Relaxed crystal structures

CsReSiN4 (P-3m1), relaxed in r2SCAN+rVV10:
{"group": "P-3m1", "cell": {"a": 5.76, "c": 8.356}, "sites": [["Cs", "1a", 0, 0, 0], ["Cs", "1b", 0, 0, 0.5], ["Re", "2d", "1/3", "2/3", 0.2054], ["Si", "2d", "1/3", "2/3", 0.7855], ["N", "2d", "1/3", "2/3", 0.9953], ["N", "6i", 0.496, 0.504, 0.7228]]}

CsHfReN4 (P-3), relaxed in r2SCAN+rVV10:
{"group": "P-3", "cell": {"a": 6.103, "c": 8.727}, "sites": [["Cs", "1a", 0, 0, 0], ["Cs", "1b", 0, 0, 0.5], ["Re", "2d", "1/3", "2/3", 0.2165], ["Hf", "2d", "1/3", "2/3", 0.7805], ["N", "2d", "1/3", "2/3", 0.011], ["N", "6g", 0.4324, 0.409, 0.7174]]}

CsHfReN4 (R-3m), relaxed in r2SCAN+rVV10:
{"group": "R-3m", "cell": {"a": 6.146, "c": 28.152}, "sites": [["Cs", "6c", 0, 0, 0.1334], ["Hf", "6c", 0, 0, 0.2698], ["Re", "6c", 0, 0, 0.4046], ["N", "6c", 0, 0, 0.342], ["N", "18h", 0.1603, 0.8397, 0.4263]]}

CsHfReN4 (R-3m), relaxed in r2SCAN:
{"group": "R-3m", "cell": {"a": 6.173, "c": 28.582}, "sites": [["Cs", "6c", 0, 0, 0.1323], ["Hf", "6c", 0, 0, 0.2704], ["Re", "6c", 0, 0, 0.4032], ["N", "6c", 0, 0, 0.3416], ["N", "18h", 0.1599, 0.8401, 0.4245]]}

CsTiReN4 (R-3m), relaxed in r2SCAN+rVV10:
{"group": "R-3m", "cell": {"a": 6.021, "c": 27.484}, "sites": [["Cs", "6c", 0, 0, 0.132], ["Ti", "6c", 0, 0, 0.2683], ["Re", "6c", 0, 0, 0.4013], ["N", "6c", 0, 0, 0.3374], ["N", "18h", 0.1638, 0.8362, 0.4234]]}

RbHfReN4 (R-3m), relaxed in r2SCAN+rVV10:
{"group": "R-3m", "cell": {"a": 6.106, "c": 26.91}, "sites": [["Rb", "6c", 0, 0, 0.1328], ["Hf", "6c", 0, 0, 0.2674], ["Re", "6c", 0, 0, 0.4088], ["N", "6c", 0, 0, 0.3434], ["N", "18h", 0.1614, 0.8386, 0.4313]]}

CsTaWN4 (R-3m), relaxed in r2SCAN+rVV10:
{"group": "R-3m", "cell": {"a": 6.151, "c": 27.845}, "sites": [["Cs", "6c", 0, 0, 0.1316], ["Ta", "6c", 0, 0, 0.2682], ["W", "6c", 0, 0, 0.4019], ["N", "6c", 0, 0, 0.3368], ["N", "18h", 0.1651, 0.8349, 0.4239]]}

CsNbWN4 (R-3m), relaxed in r2SCAN+rVV10:
{"group": "R-3m", "cell": {"a": 6.162, "c": 27.761}, "sites": [["Cs", "6c", 0, 0, 0.1314], ["Nb", "6c", 0, 0, 0.268], ["W", "6c", 0, 0, 0.4021], ["N", "6c", 0, 0, 0.3367], ["N", "18h", 0.1648, 0.8352, 0.424]]}

CsTaWN4 (P31m), relaxed in r2SCAN+rVV10:
{"group": "P31m", "cell": {"a": 6.088, "c": 8.698}, "sites": [["Cs", "1a", 0, 0, 0.01], ["Cs", "1a", 0, 0, 0.5018], ["Ta", "2b", "1/3", "2/3", 0.2201], ["W", "2b", "1/3", "2/3", 0.7858], ["N", "2b", "1/3", "2/3", -0.0083], ["N", "3c", 0.4199, 0, 0.2842], ["N", "3c", 0.5491, 0, 0.7208]]}

CsTaWN4 (P-3m1), relaxed in r2SCAN+rVV10:
{"group": "P-3m1", "cell": {"a": 6.17, "c": 18.619}, "sites": [["Cs", "2d", "1/3", "2/3", 0.0545], ["Cs", "2d", "1/3", "2/3", 0.4475], ["W", "2c", 0, 0, 0.1471], ["W", "2d", "1/3", "2/3", 0.8522], ["Ta", "2c", 0, 0, 0.3496], ["Ta", "2d", "1/3", "2/3", 0.6514], ["N", "2c", 0, 0, 0.2421], ["N", "2d", "1/3", "2/3", 0.7576], ["N", "6i", 0.8329, 0.1671, 0.1139], ["N", "6i", 0.833, 0.167, 0.3846]]}

CsTaWN4 (P63), relaxed in r2SCAN+rVV10:
{"group": "P6_3", "cell": {"a": 5.882, "c": 9.795}, "sites": [["Cs", "2a", 0, 0, 0], ["Ta", "2b", "1/3", "2/3", 0.1922], ["W", "2b", "1/3", "2/3", 0.8087], ["N", "2b", "1/3", "2/3", 0.997], ["N", "6c", 0.0078, 0.6049, 0.7509]]}

CsTaWN4 (I-4), relaxed in r2SCAN+rVV10:
{"group": "I-4", "cell": {"a": 6.117, "c": 8.675}, "sites": [["Ta", "2a", 0, 0, 0], ["W", "2c", 0, 0.5, 0.25], ["Cs", "2b", 0, 0, 0.5], ["N", "8g", 0.0259, 0.2549, 0.1275]]}

CsTaWN4 (P-3), relaxed in r2SCAN+rVV10:
{"group": "P-3", "cell": {"a": 6.077, "c": 8.699}, "sites": [["Cs", "1a", 0, 0, 0], ["Cs", "1b", 0, 0, 0.5], ["W", "2d", "1/3", "2/3", 0.2154], ["Ta", "2d", "1/3", "2/3", 0.7837], ["N", "2d", "1/3", "2/3", 0.0037], ["N", "6g", 0.4365, 0.4288, 0.7188]]}

CsHfReN4 (P63), relaxed in r2SCAN+rVV10:
{"group": "P6_3", "cell": {"a": 5.879, "c": 9.894}, "sites": [["Cs", "2a", 0, 0, 0], ["Hf", "2b", "1/3", "2/3", 0.1945], ["Re", "2b", "1/3", "2/3", 0.8102], ["N", "2b", "1/3", "2/3", 0.9919], ["N", "6c", 0.024, 0.6258, 0.7535]]}

CsHfReN4 (Pna21), relaxed in r2SCAN+rVV10:
{"group": "Pna2_1", "cell": {"a": 9.286, "b": 10.492, "c": 6.075}, "sites": [["Cs", "4a", 0.4998, 0.7098, 0.25], ["Hf", "4a", 0.3023, 0.0809, 0.278], ["Re", "4a", 0.2097, 0.4229, 0.2773], ["N", "4a", 0.5187, 0.065, 0.2702], ["N", "4a", 0.2592, 0.2629, 0.3546], ["N", "4a", 0.2177, 0.9648, 0.5107], ["N", "4a", 0.221, 0.0323, 0.9808]]}
